Relaxed structures from a DFT study of interstitial H in amorphous InGaZnO4 of low density (5.24 g/cm³)

They can include metastable forms and reference structures, such as a clean host or a free molecule. Learned potentials proposed many of the starting structures, and made any amorphous part.

A periodic cell (Ga24HIn24O96Zn24, charge +1), relaxed in r2SCAN:
169
Lattice="13.4327 0 0 0 13.4327 0 0 0 13.4327" pbc="T T T"
O 3.719 6.333 0.045
O 1.779 2.72 0.421
Ga 3.49 1.948 0.498
Zn 7.323 12.414 0.512
Zn 7.149 3.774 0.582
In 5.686 6.915 0.582
In 1.517 10.02 0.744
O 9.98 8.345 0.92
O 13.422 5.26 0.959
In 9.677 6.304 1.04
O 12.884 9.669 1.023
Ga 8.496 9.334 1.276
In 4.285 12.592 1.424
O 3.299 10.694 1.452
Ga 1.111 3.964 1.625
In 13.102 7.311 1.648
O 7.172 8.065 1.579
O 8.225 5.095 1.665
Zn 2.904 6.613 1.755
O 4.281 1.326 2.025
O 7.005 2.739 2.208
O 1.585 7.97 2.159
O 6.474 13.072 2.166
O 2.513 4.799 2.426
O 11.276 6.118 2.51
O 4.676 7.294 2.6
O 8.446 10.551 2.621
Ga 5.953 1.407 2.768
O 13.309 3.166 2.767
Zn 11.76 4.256 2.754
Ga 12.575 10.205 2.77
O 5.605 10.27 2.843
Ga 6.082 8.508 3.003
O 0.905 10.709 3.082
Ga 3.804 10.499 3.224
O 10.187 3.339 3.256
O 12.404 8.391 3.411
In 8.145 3.994 3.462
O 3.556 12.349 3.524
O 11.302 11.189 3.571
In 6.934 11.666 3.677
O 9.29 7.989 3.935
Zn 1.395 8.874 3.867
Ga 10.977 7.299 3.972
Zn 1.524 12.327 4.038
O 0.144 0.286 4.1
Ga 0.141 2.118 4.278
Zn 2.446 4.488 4.272
In 9.645 10.099 4.324
O 3.346 9.24 4.449
O 5.85 1.149 4.574
O 6.997 5.236 4.612
Zn 11.965 12.734 4.61
Ga 10.311 2.257 4.722
In 4.268 7.276 4.819
O 6.233 8.094 4.77
O 10.384 0.434 5.027
O 1.682 2.813 5.006
Zn 7.837 6.963 4.972
O 8.511 2.648 5.161
O 8.39 11.528 5.207
Zn 4.348 13.154 5.191
O 12.06 2.656 5.338
O 1.364 5.87 5.287
O 3.954 5.314 5.431
O 5.728 11.826 5.417
O 11.426 6.731 5.649
O 1.023 8.827 5.715
Ga 7.027 1.8 5.832
O 2.129 11.85 5.844
Zn 5.792 4.85 6.043
In 13.392 7.141 6.055
O 10.45 9.499 6.166
O 12.411 11.831 6.329
In 2.67 9.939 6.525
Ga 7.165 11.971 6.549
Zn 2.042 1.742 6.58
Ga 9.634 0.258 6.691
O 8.54 6.755 6.713
O 7.759 0.364 6.771
O 3.71 0.652 6.76
O 5.943 2.948 6.866
Zn 10.166 7.713 6.921
O 4.04 8.222 6.867
H 4.932 8.615 6.916
In 2.181 4.893 6.952
Ga 11.088 10.881 7.121
In 0.714 12.315 7.293
O 0.438 1.006 7.366
In 12.445 2.579 7.396
O 0.045 4.496 7.514
O 2.984 3.159 7.65
O 10.259 1.769 7.673
Ga 4.484 2.118 7.684
O 9.981 12.226 7.725
O 5.853 5.729 7.872
O 12.838 7.577 8.11
O 1.141 10.193 8.086
O 7.027 11.205 8.137
O 3.867 11.02 8.199
O 2.386 6.239 8.499
In 7.534 7.07 8.451
Zn 3.626 12.996 8.543
Zn 6.486 4.137 8.7
Ga 13.205 9.23 8.819
O 11.557 10.113 8.785
In 4.27 7.195 8.896
O 9.537 7.944 8.897
O 6 8.36 8.876
In 13.008 5.736 9.046
Zn 5.524 10.226 8.97
Ga 9.124 1.949 9.122
O 4.641 1.151 9.236
O 1.677 12.665 9.151
O 7.508 2.689 9.349
O 12.704 2.377 9.43
Zn 0.31 0.7 9.649
Zn 10.527 12.647 9.57
Zn 7.724 12.01 9.688
Ga 10.164 9.385 9.845
In 2.43 10.652 9.811
O 8.835 0.195 9.903
O 11.38 4.998 10.116
O 8.074 5.856 10.163
O 3.494 8.94 10.199
O 12.293 12.807 10.158
Zn 2.17 5.533 10.28
O 5.466 4.107 10.431
O 9.373 10.989 10.427
O 0.282 9.644 10.573
O 10.024 2.367 10.744
Ga 11.637 3.166 10.658
In 9.935 6.469 10.747
O 6.238 11.053 10.713
In 5.578 2.11 10.882
O 0.407 6.288 10.876
O 3.849 6.449 10.86
O 3.521 12.218 11.005
Zn 7.261 4.592 11.32
O 10.68 8.361 11.265
O 1.248 1.068 11.385
O 2.326 4.019 11.376
In 12.821 11.378 11.506
O 6.402 0.371 11.552
Ga 5.258 12.373 11.587
Zn 0.597 8.068 11.721
In 8.487 1.188 11.8
Ga 3.665 8.041 11.888
Ga 1.177 2.785 12.04
Ga 2.172 13.043 12.026
O 12.835 3.412 12.069
In 4.25 4.747 12.144
O 7.541 2.909 12.317
Ga 9.445 11.307 12.282
Zn 6.304 9.99 12.389
In 12.542 5.466 12.467
O 5.312 8.45 12.635
O 11.17 10.887 12.625
O 1.109 11.635 12.596
O 4.57 2.74 12.727
O 10.418 5.621 12.66
O 2.123 8.653 12.701
O 6.273 5.235 12.978
O 12.678 7.488 13.045
O 8.881 12.947 12.95
Zn 11.353 8.965 13.076
O 8.106 10.345 13.179
O 5.579 11.765 13.326
O 3.188 0.193 13.407

A periodic cell (Ga24HIn24O96Zn24, charge +1), relaxed in HSE06:
169
Lattice="13.4327 0 0 0 13.4327 0 0 0 13.4327" pbc="T T T"
O 3.731 6.298 0.06
O 1.788 2.729 0.421
Ga 3.492 1.946 0.492
Zn 7.326 12.42 0.521
Zn 7.188 3.785 0.59
In 5.67 6.922 0.561
In 1.533 10.016 0.736
O 9.956 8.32 0.904
O 0.003 5.259 0.954
In 9.707 6.285 1.038
O 12.909 9.684 1.002
Ga 8.485 9.317 1.269
In 4.282 12.599 1.423
O 3.291 10.711 1.462
Ga 1.104 3.954 1.634
In 13.125 7.301 1.644
O 7.147 8.065 1.559
O 8.275 5.083 1.68
Zn 2.914 6.587 1.767
O 4.316 1.323 2
O 7.022 2.742 2.216
O 1.589 7.954 2.158
O 6.492 13.067 2.182
O 2.484 4.794 2.454
O 11.29 6.109 2.511
O 4.673 7.296 2.602
O 8.445 10.524 2.619
Ga 12.58 10.204 2.743
Ga 5.975 1.406 2.761
O 13.291 3.149 2.752
Zn 11.745 4.239 2.759
O 5.602 10.272 2.844
Ga 6.069 8.508 2.984
O 0.901 10.706 3.081
Ga 3.808 10.515 3.229
O 10.183 3.324 3.273
O 12.408 8.39 3.373
In 8.152 3.986 3.469
O 3.558 12.361 3.518
O 11.303 11.171 3.555
In 6.947 11.645 3.667
O 9.315 7.99 3.942
Zn 1.398 8.889 3.854
Ga 10.996 7.301 3.963
Zn 1.519 12.328 4.032
O 0.125 0.276 4.078
Ga 0.129 2.104 4.263
Zn 2.436 4.49 4.302
In 9.653 10.093 4.314
O 3.35 9.252 4.445
O 5.856 1.185 4.567
O 7.017 5.222 4.62
Zn 11.951 12.722 4.603
Ga 10.315 2.254 4.741
O 6.242 8.096 4.746
In 4.287 7.31 4.827
O 10.385 0.435 5.043
O 1.686 2.777 4.959
Zn 7.838 6.96 4.97
O 8.52 2.653 5.174
O 8.389 11.505 5.191
Zn 4.388 13.191 5.157
O 1.305 5.804 5.347
O 12.065 2.647 5.352
O 3.943 5.366 5.431
O 5.75 11.85 5.393
O 11.441 6.76 5.647
O 1.05 8.789 5.707
Ga 7.037 1.808 5.834
O 2.101 11.829 5.843
Zn 5.778 4.859 6.037
In 13.394 7.144 6.072
O 10.441 9.518 6.161
O 12.408 11.829 6.336
Zn 2.041 1.744 6.549
In 2.651 9.936 6.522
Ga 7.178 11.972 6.531
Ga 9.639 0.268 6.706
O 3.714 0.655 6.736
O 8.522 6.777 6.721
O 7.766 0.36 6.752
O 5.945 2.947 6.865
Zn 10.144 7.733 6.906
O 4.033 8.247 6.867
H 4.919 8.636 6.949
In 2.166 4.902 6.996
Ga 11.086 10.883 7.125
O 0.443 1.003 7.343
In 0.708 12.321 7.282
In 12.461 2.566 7.405
O 2.989 3.163 7.602
O 0.054 4.464 7.594
O 10.252 1.778 7.679
Ga 4.479 2.119 7.658
O 9.997 12.236 7.734
O 5.864 5.732 7.878
O 12.874 7.573 8.124
O 1.14 10.188 8.092
O 7.031 11.223 8.123
O 3.87 11.03 8.19
O 2.424 6.237 8.518
In 7.534 7.07 8.46
Zn 3.615 13.009 8.509
Zn 6.488 4.135 8.7
Ga 13.206 9.235 8.833
O 11.548 10.092 8.777
In 4.278 7.196 8.9
O 9.523 7.947 8.901
O 5.993 8.359 8.851
Zn 5.538 10.234 8.953
Ga 9.132 1.955 9.135
In 12.968 5.742 9.06
O 1.673 12.662 9.131
O 4.624 1.169 9.216
O 12.666 2.328 9.432
O 7.521 2.698 9.357
Zn 10.53 12.643 9.584
Zn 0.295 0.675 9.685
Zn 7.732 12.006 9.681
Ga 10.16 9.375 9.848
In 2.445 10.672 9.783
O 8.839 0.199 9.911
O 11.353 4.987 10.102
O 8.071 5.871 10.179
O 3.481 8.956 10.185
O 12.29 12.777 10.2
Zn 2.166 5.567 10.312
O 5.471 4.104 10.439
O 9.373 10.977 10.437
O 0.256 9.646 10.587
Ga 11.635 3.161 10.658
O 6.231 11.065 10.711
O 10.025 2.361 10.757
In 9.929 6.457 10.755
In 5.546 2.111 10.865
O 0.385 6.284 10.875
O 3.859 6.47 10.872
O 3.508 12.219 11.021
Zn 7.256 4.584 11.328
O 10.67 8.339 11.258
O 1.258 1.073 11.398
O 2.334 4.028 11.376
O 6.383 0.389 11.526
In 12.816 11.363 11.546
Ga 5.252 12.384 11.58
Zn 0.586 8.072 11.729
In 8.472 1.192 11.792
Ga 3.665 8.074 11.865
Ga 1.191 2.793 12.041
O 12.849 3.427 12.047
Ga 2.165 13.041 12.046
In 4.256 4.748 12.145
O 7.566 2.909 12.335
Ga 9.439 11.309 12.288
Zn 6.299 10.007 12.392
In 12.552 5.463 12.48
O 5.298 8.466 12.634
O 11.155 10.87 12.631
O 1.1 11.641 12.614
O 4.547 2.733 12.699
O 10.44 5.619 12.659
O 2.126 8.649 12.698
O 8.869 12.953 12.934
O 6.277 5.239 12.992
O 12.677 7.481 13.059
Zn 11.337 8.944 13.075
O 8.102 10.35 13.186
O 5.576 11.795 13.323
O 3.169 0.192 13.429

A periodic cell (Ga24HIn24O96Zn24, charge +1), relaxed in r2SCAN:
169
Lattice="13.4327 0 0 0 13.4327 0 0 0 13.4327" pbc="T T T"
O 3.167 0.197 0.005
O 3.664 6.383 0.053
O 1.814 2.75 0.433
Ga 3.512 1.948 0.48
Zn 7.112 3.753 0.53
Zn 7.319 12.344 0.522
In 5.672 6.931 0.61
In 1.51 10.039 0.791
O 9.943 8.339 0.894
O 13.379 5.231 0.995
In 9.669 6.302 1.002
O 12.873 9.689 1.013
Ga 8.465 9.326 1.286
In 4.285 12.579 1.424
O 3.324 10.673 1.463
O 8.235 5.043 1.579
O 7.18 8.039 1.62
Ga 1.128 3.974 1.653
In 13.093 7.308 1.668
Zn 2.924 6.658 1.837
O 4.312 1.337 1.999
O 7.047 2.684 2.135
O 1.559 7.973 2.201
O 6.465 13.025 2.154
O 2.519 4.827 2.441
O 11.237 6.109 2.504
O 4.697 7.255 2.561
O 8.47 10.577 2.599
Ga 5.983 1.372 2.731
Zn 11.788 4.254 2.693
O 13.334 3.152 2.775
Ga 12.569 10.21 2.762
O 5.624 10.215 2.881
Ga 6.05 8.433 3.05
O 0.904 10.733 3.049
O 10.227 3.3 3.19
Ga 3.827 10.479 3.237
In 8.19 3.953 3.387
O 12.355 8.398 3.39
O 3.578 12.335 3.525
O 11.316 11.203 3.578
In 6.934 11.637 3.682
O 9.272 7.989 3.94
Zn 1.389 8.896 3.885
Ga 10.954 7.285 3.972
Zn 1.548 12.319 4.043
O 0.189 0.299 4.117
Ga 0.178 2.136 4.303
Zn 2.464 4.579 4.299
In 9.663 10.095 4.307
O 5.881 1.097 4.528
O 3.326 9.24 4.462
O 7.068 5.189 4.562
Zn 12.007 12.739 4.603
Ga 10.354 2.24 4.674
O 6.234 8.046 4.815
O 10.417 0.423 5.012
O 1.699 2.883 5.03
Zn 7.85 6.927 4.971
O 8.552 2.616 5.104
In 4.264 7.392 5.149
O 8.409 11.515 5.191
Zn 4.332 13.103 5.224
O 12.073 2.659 5.331
O 1.385 5.964 5.33
O 5.749 11.819 5.436
O 3.971 5.338 5.477
O 11.416 6.738 5.652
O 0.872 8.985 5.688
Ga 7.082 1.73 5.751
O 2.174 11.86 5.857
Zn 5.812 4.821 5.956
In 13.371 7.233 6.049
O 10.466 9.495 6.154
O 12.424 11.863 6.34
Ga 7.205 11.945 6.545
Zn 2.079 1.805 6.599
In 2.634 9.926 6.557
Ga 9.674 0.248 6.675
O 8.51 6.764 6.736
O 7.797 0.339 6.757
O 3.735 0.678 6.764
O 6.031 2.894 6.787
Zn 10.136 7.72 6.923
In 2.177 4.93 6.975
O 3.696 8.19 6.986
Ga 11.109 10.877 7.102
O 0.468 1.04 7.319
In 0.738 12.357 7.279
In 12.46 2.584 7.394
O 0.063 4.462 7.527
Ga 4.549 2.146 7.633
O 3.071 3.218 7.647
O 10.279 1.759 7.669
O 9.995 12.218 7.719
O 6.019 5.526 7.843
O 12.816 7.615 8.119
O 1.119 10.247 8.131
O 7.095 11.151 8.122
O 3.881 11.074 8.272
Zn 6.964 4.031 8.368
In 7.438 7.091 8.443
O 2.181 6.23 8.585
Zn 3.648 13.048 8.572
Ga 13.188 9.261 8.848
O 11.534 10.13 8.786
In 3.978 7.486 8.928
O 9.486 7.954 8.901
Zn 5.552 10.203 8.864
In 13.091 5.771 9.028
O 5.907 8.309 9.026
O 1.679 12.734 9.149
O 4.685 1.226 9.22
Ga 9.198 1.871 9.151
O 7.555 2.612 9.338
O 12.676 2.329 9.433
H 5.101 4.673 9.646
Zn 10.547 12.573 9.57
Zn 0.286 0.686 9.69
Zn 7.729 11.981 9.692
Ga 10.153 9.377 9.84
In 2.409 10.738 9.833
O 8.863 0.157 9.929
O 11.411 4.992 10.051
O 8.108 5.809 10.095
O 12.288 12.791 10.21
O 3.315 8.972 10.327
O 5.417 4.203 10.436
Zn 2.123 5.541 10.366
O 9.365 10.971 10.443
Ga 11.642 3.183 10.644
O 0.224 9.649 10.613
In 9.968 6.464 10.67
O 6.226 11.049 10.685
O 10.027 2.368 10.779
In 5.626 2.128 10.857
O 0.366 6.302 10.93
O 3.814 6.458 10.854
O 3.522 12.294 10.998
O 10.705 8.347 11.242
Zn 7.277 4.699 11.339
O 1.221 1.073 11.425
O 2.321 4.002 11.404
O 6.415 0.37 11.529
In 12.803 11.371 11.572
Ga 5.267 12.373 11.57
In 8.476 1.179 11.809
Zn 0.549 8.09 11.76
Ga 3.602 8.003 11.988
Ga 2.166 13.06 12.049
Ga 1.154 2.783 12.076
O 12.823 3.418 12.073
O 7.432 2.921 12.197
In 4.163 4.773 12.238
Zn 6.274 9.973 12.345
Ga 9.422 11.304 12.295
In 12.515 5.466 12.487
O 10.388 5.605 12.609
O 5.28 8.446 12.65
O 1.13 11.63 12.599
O 4.571 2.747 12.671
O 11.137 10.884 12.662
O 2.059 8.617 12.793
O 6.214 5.239 12.962
O 8.864 12.947 12.964
O 12.631 7.475 13.087
Zn 11.327 8.959 13.077
O 8.067 10.346 13.183
O 5.558 11.76 13.304

A periodic cell (Ga24HIn24O96Zn24, charge +1), relaxed in HSE06:
169
Lattice="13.4327 0 0 0 13.4327 0 0 0 13.4327" pbc="T T T"
O 3.148 0.198 0.037
O 3.658 6.373 0.028
O 1.829 2.767 0.433
Ga 3.518 1.949 0.473
Zn 7.143 3.757 0.527
Zn 7.32 12.338 0.532
In 5.663 6.934 0.576
In 1.52 10.039 0.793
O 9.921 8.314 0.883
O 13.392 5.23 0.993
In 9.695 6.284 1.002
O 12.892 9.705 0.995
Ga 8.455 9.308 1.282
In 4.282 12.583 1.429
O 3.316 10.69 1.482
O 8.279 5.024 1.579
O 7.165 8.036 1.603
Ga 1.126 3.968 1.663
In 13.109 7.296 1.667
Zn 2.932 6.639 1.824
O 4.349 1.335 1.972
O 7.072 2.678 2.133
O 1.557 7.954 2.202
O 6.476 13.01 2.17
O 2.498 4.829 2.462
O 11.246 6.098 2.509
O 4.706 7.245 2.489
O 8.476 10.555 2.594
Ga 6.01 1.365 2.716
Zn 11.776 4.236 2.694
Ga 12.573 10.208 2.739
O 13.322 3.138 2.759
O 5.618 10.201 2.895
Ga 6.023 8.412 3.023
O 0.902 10.725 3.05
O 10.224 3.281 3.197
Ga 3.831 10.489 3.251
In 8.2 3.942 3.383
O 12.354 8.395 3.355
O 3.581 12.343 3.528
O 11.319 11.188 3.564
In 6.948 11.603 3.671
O 9.293 7.989 3.949
Zn 1.388 8.9 3.875
Ga 10.97 7.285 3.967
Zn 1.542 12.321 4.039
O 0.174 0.295 4.09
Ga 0.17 2.126 4.289
Zn 2.458 4.595 4.323
In 9.676 10.088 4.296
O 5.889 1.133 4.514
O 3.324 9.24 4.463
O 7.097 5.171 4.562
Zn 11.998 12.73 4.596
Ga 10.361 2.238 4.686
O 6.217 8.024 4.785
O 10.422 0.427 5.026
O 1.703 2.865 4.981
Zn 7.85 6.925 4.968
O 8.563 2.619 5.111
In 4.273 7.44 5.219
O 8.411 11.485 5.175
Zn 4.395 13.159 5.178
O 12.078 2.659 5.341
O 1.343 5.92 5.387
O 5.777 11.843 5.412
O 3.969 5.398 5.487
Ga 7.098 1.729 5.742
O 11.426 6.76 5.654
O 0.873 8.954 5.683
Zn 5.807 4.833 5.939
O 2.128 11.847 5.863
In 13.369 7.227 6.077
O 10.462 9.511 6.148
O 12.419 11.864 6.349
Ga 7.224 11.944 6.526
Zn 2.09 1.81 6.553
In 2.581 9.935 6.555
O 7.812 0.333 6.732
Ga 9.688 0.258 6.69
O 3.749 0.688 6.735
O 8.484 6.799 6.742
O 6.039 2.885 6.774
Zn 10.112 7.742 6.914
In 2.167 4.939 7.016
O 3.683 8.252 7.016
Ga 11.107 10.878 7.105
O 0.474 1.05 7.266
In 0.723 12.381 7.278
In 12.481 2.577 7.399
Ga 4.549 2.154 7.613
O 3.077 3.223 7.596
O 0.07 4.446 7.597
O 10.281 1.764 7.678
O 10.011 12.227 7.727
O 6.058 5.501 7.841
O 12.851 7.614 8.141
O 7.1 11.168 8.109
O 1.112 10.255 8.158
Zn 7.003 3.993 8.31
O 3.891 11.103 8.277
In 7.435 7.076 8.462
Zn 3.643 13.071 8.531
O 2.219 6.241 8.593
O 11.52 10.112 8.78
Zn 5.566 10.208 8.841
In 3.958 7.524 8.949
O 9.478 7.949 8.909
Ga 13.184 9.27 8.875
In 13.045 5.775 9.047
O 5.896 8.303 8.994
O 1.674 12.75 9.13
O 4.679 1.252 9.203
Ga 9.219 1.866 9.17
O 7.584 2.619 9.342
O 12.648 2.288 9.432
H 5.169 4.675 9.624
Zn 10.551 12.554 9.587
Zn 0.267 0.662 9.749
Zn 7.731 11.976 9.691
Ga 10.146 9.365 9.845
In 2.437 10.772 9.81
O 8.872 0.155 9.94
O 11.382 4.978 10.04
O 8.102 5.841 10.134
O 3.287 8.995 10.335
O 12.284 12.759 10.258
O 5.418 4.204 10.434
Zn 2.115 5.569 10.38
O 9.362 10.958 10.457
Ga 11.643 3.176 10.645
O 0.172 9.643 10.643
In 9.963 6.455 10.688
O 6.215 11.06 10.684
In 5.612 2.132 10.846
O 10.036 2.352 10.799
O 0.343 6.294 10.931
O 3.81 6.481 10.855
O 3.501 12.293 11.031
O 10.685 8.33 11.244
Zn 7.26 4.688 11.334
O 2.32 4.01 11.394
O 6.398 0.379 11.499
O 1.224 1.075 11.454
In 12.795 11.354 11.624
Ga 5.256 12.381 11.566
In 8.463 1.175 11.803
Zn 0.539 8.091 11.774
Ga 3.592 8.012 11.993
Ga 1.167 2.793 12.08
O 12.836 3.43 12.056
Ga 2.152 13.056 12.086
O 7.434 2.907 12.198
In 4.161 4.776 12.22
Zn 6.268 9.985 12.344
Ga 9.413 11.303 12.304
In 12.525 5.46 12.504
O 4.547 2.745 12.64
O 10.413 5.6 12.614
O 5.272 8.455 12.637
O 1.109 11.642 12.637
O 11.118 10.87 12.677
O 2.055 8.621 12.8
O 6.207 5.232 12.969
O 8.85 12.951 12.954
O 12.628 7.465 13.104
Zn 11.31 8.94 13.08
O 8.06 10.35 13.192
O 5.551 11.786 13.303

A periodic cell (Ga24HIn24O96Zn24, charge -1), relaxed in r2SCAN:
169
Lattice="13.4327 0 0 0 13.4327 0 0 0 13.4327" pbc="T T T"
O 3.011 0.149 0.007
O 3.697 6.213 0.202
Ga 3.511 1.905 0.418
O 1.844 2.772 0.413
Zn 7.27 12.324 0.415
Zn 7.184 3.83 0.567
In 5.615 6.969 0.656
O 12.94 9.938 0.9
O 9.976 8.511 1.001
In 1.561 9.668 1.038
O 13.247 5.024 1.069
In 9.609 6.49 1.153
Ga 8.45 9.456 1.302
In 4.209 12.521 1.388
O 3.31 10.581 1.479
O 8.271 5.103 1.642
O 7.189 8.112 1.58
Ga 1.126 3.846 1.73
In 13.104 7.024 1.798
O 4.306 1.299 1.953
Zn 2.99 6.497 1.971
O 6.367 12.98 1.967
O 6.993 2.76 2.154
O 1.541 7.819 2.291
Zn 11.775 4.133 2.534
Ga 6.021 1.325 2.601
O 11.215 6.052 2.576
O 4.716 7.366 2.634
O 13.288 2.94 2.704
O 2.351 4.798 2.656
Ga 12.53 10.192 2.681
O 8.349 10.652 2.652
O 10.252 3.111 3.023
O 5.594 10.293 2.978
Ga 6.14 8.54 3.06
O 0.875 10.524 3.172
O 12.388 8.388 3.276
Ga 3.779 10.411 3.28
In 8.304 3.914 3.361
O 11.26 11.134 3.531
O 3.49 12.258 3.539
In 6.82 11.879 3.735
O 9.328 8.021 3.869
Ga 11.013 7.331 3.999
Zn 1.503 12.199 3.999
O 0.138 0.122 4.06
Zn 1.19 8.696 4.069
Ga 0.176 1.958 4.237
O 6.409 0.736 4.282
In 9.561 10.119 4.333
Zn 2.475 4.396 4.535
O 3.201 9.172 4.473
Ga 10.394 2.122 4.562
O 7.338 5.237 4.553
Zn 11.96 12.621 4.599
O 6.368 8.103 4.807
O 1.761 2.599 4.854
O 10.382 0.315 4.975
Zn 7.993 6.99 5.01
O 8.658 2.595 5.094
In 4.383 7.453 5.099
O 12.082 2.518 5.234
O 8.322 11.557 5.203
O 4.236 5.38 5.364
O 5.641 11.795 5.541
Zn 3.949 12.657 5.543
O 11.496 6.721 5.599
Ga 7.181 1.645 5.659
Zn 6 4.645 5.73
O 1.649 5.664 5.706
O 0.813 8.515 5.897
O 2.128 11.717 5.869
O 10.435 9.518 6.158
O 12.461 11.798 6.339
In 13.417 6.61 6.367
O 5.978 2.795 6.457
Zn 2.009 1.943 6.643
In 2.439 9.729 6.619
Ga 7.141 11.94 6.579
Ga 9.661 0.205 6.652
O 7.795 0.322 6.814
O 3.612 0.661 6.782
O 8.699 6.992 6.761
Zn 10.465 7.707 7.034
O 3.788 8.218 6.988
Ga 11.115 10.86 7.127
O 0.381 1.122 7.313
In 12.312 2.669 7.335
In 2.985 5.379 7.32
In 0.732 12.43 7.272
O 12.602 4.715 7.355
Ga 4.586 2.138 7.487
O 3.166 3.301 7.467
O 6.35 5.569 7.6
O 10.276 1.706 7.654
O 10.008 12.208 7.718
H 5.418 5.732 7.887
O 7.112 11.062 8.114
O 12.412 7.57 8.163
O 1.055 10.205 8.226
O 3.835 11.134 8.318
In 7.611 7.344 8.415
O 1.448 6.115 8.616
Zn 3.665 13.131 8.662
Ga 13.114 9.135 8.832
O 11.531 10.172 8.83
Zn 6.955 4.331 8.921
Zn 5.481 10.261 8.876
In 4.124 7.483 8.988
O 4.794 1.296 9.1
Ga 9.143 1.848 9.097
In 12.859 5.688 9.135
O 9.545 7.977 9.071
O 6.019 8.382 9.112
O 1.656 12.828 9.085
O 7.531 2.609 9.283
O 12.736 2.526 9.396
Zn 0.262 0.805 9.611
Zn 7.775 11.94 9.64
Zn 10.537 12.645 9.559
O 8.816 0.147 9.902
In 2.364 10.835 9.89
O 8.051 5.812 10.045
Ga 10.225 9.416 9.964
O 12.285 12.879 10.152
O 11.265 4.98 10.313
O 3.408 9.082 10.305
O 5.562 4.263 10.424
Zn 1.968 5.677 10.412
O 9.386 11.007 10.46
O 13.416 9.433 10.638
O 10.054 2.264 10.716
Ga 11.626 3.144 10.68
O 6.262 11.106 10.671
In 5.646 2.225 10.762
In 9.868 6.526 10.797
O 3.693 12.64 10.79
O 3.66 6.538 10.94
O 0.179 6.251 11.077
O 1.231 1.201 11.339
O 2.303 4.085 11.373
O 10.623 8.398 11.427
In 12.819 11.331 11.387
Zn 7.262 4.775 11.463
Ga 5.35 12.489 11.505
O 6.44 0.512 11.588
In 8.486 1.225 11.806
O 1.392 11.567 11.778
Ga 2.245 13.2 11.827
Zn 0.424 8.017 11.86
Ga 3.567 8.125 11.942
Ga 1.149 2.881 12.065
O 12.77 3.381 12.139
In 4.212 4.786 12.131
O 7.617 3.014 12.295
Zn 6.222 10.003 12.305
Ga 9.457 11.36 12.297
O 4.542 2.725 12.61
In 12.334 5.429 12.559
O 11.193 10.972 12.604
O 5.222 8.483 12.682
O 10.236 5.713 12.751
O 2.011 8.551 12.796
O 6.242 5.309 13.029
O 8.862 12.982 12.957
Zn 11.403 9.05 13.181
O 8.054 10.411 13.162
O 5.465 11.75 13.205
O 12.583 7.438 13.295
